Relaxed point defects in SrSiO3 (Pm-3m)

Each is one defect in a periodic cell, named by the atoms that it adds and removes. Nearby atoms may have rearranged, and its site needn't be the most stable one. Unless it was free, the lattice is the bulk crystal's, which may come from another functional.

Ga in place of one Si atom (GaO48Si15Sr16, charge -1), loosely relaxed in r2SCAN:
80
Lattice="7.3156 7.3156 0 7.3156 0 -7.3156 0 7.3156 -7.3156" pbc="T T T"
Sr 7.325 7.325 -14.626
Sr 10.963 10.964 -14.617
Ga 9.146 9.145 -12.801
Si 12.802 12.798 -12.802
O 12.787 14.612 -12.804
O 5.483 5.484 -10.967
Sr 3.664 7.31 -10.968
Sr 7.321 7.315 -10.98
Sr 10.963 7.327 -10.981
O 5.473 9.14 -10.961
Sr 7.318 10.969 -10.979
Sr 10.968 10.955 -10.992
Sr 14.621 10.976 -10.969
O 9.14 9.141 -10.851
O 3.672 9.142 -9.157
O 5.484 3.663 -9.145
Si 5.486 5.485 -9.145
O 7.308 5.484 -9.144
Si 9.143 5.485 -9.147
O 5.484 7.308 -9.142
O 9.144 7.299 -9.129
Si 5.487 9.143 -9.146
O 7.302 9.14 -9.131
Si 9.145 9.142 -9.13
O 10.988 9.143 -9.128
Si 12.802 9.142 -9.145
O 9.145 10.986 -9.13
Si 9.143 12.801 -9.146
O 10.979 12.796 -9.149
Sr 7.325 3.645 -7.31
Sr 3.664 3.661 -7.318
O 5.488 5.486 -7.322
O 9.144 5.503 -7.333
Sr 3.642 7.313 -7.31
Sr 7.314 7.311 -7.324
Sr 10.977 7.314 -7.321
O 5.498 9.137 -7.33
O 9.144 9.144 -7.312
O 12.786 9.142 -7.331
Sr 7.307 10.971 -7.324
O 9.14 12.782 -7.332
Si 5.474 1.825 -5.488
O 7.195 1.826 -5.485
O 5.472 3.668 -5.488
O 9.141 3.778 -5.488
Si 1.829 5.475 -5.489
O 3.672 5.47 -5.486
Si 5.486 5.482 -5.487
O 7.301 5.502 -5.49
Si 9.145 5.498 -5.489
O 10.988 5.504 -5.488
O 1.827 7.195 -5.485
O 5.501 7.297 -5.49
O 9.144 7.317 -5.486
O 3.779 9.135 -5.491
Si 5.499 9.142 -5.486
O 7.318 9.14 -5.487
Si 9.145 9.144 -5.486
O 10.971 9.142 -5.485
O 5.505 10.984 -5.49
O 9.143 10.972 -5.486
O 7.302 12.784 -5.49
Sr 3.668 3.661 -3.654
O 5.484 5.489 -3.652
Sr 7.31 7.308 -3.651
O 9.144 9.144 -3.659
O 1.829 5.467 -3.646
O 9.145 5.501 -3.646
O 5.504 9.138 -3.644
Si 1.828 1.827 -1.84
O 1.831 3.67 -1.847
O 5.484 3.662 -1.827
O 3.663 5.486 -1.828
Si 5.486 5.484 -1.83
O 7.308 5.486 -1.827
O 5.485 7.306 -1.829
O 9.144 7.3 -1.847
O 7.301 9.142 -1.846
O 1.83 1.828 -0.12
O 5.486 5.487 -0.007
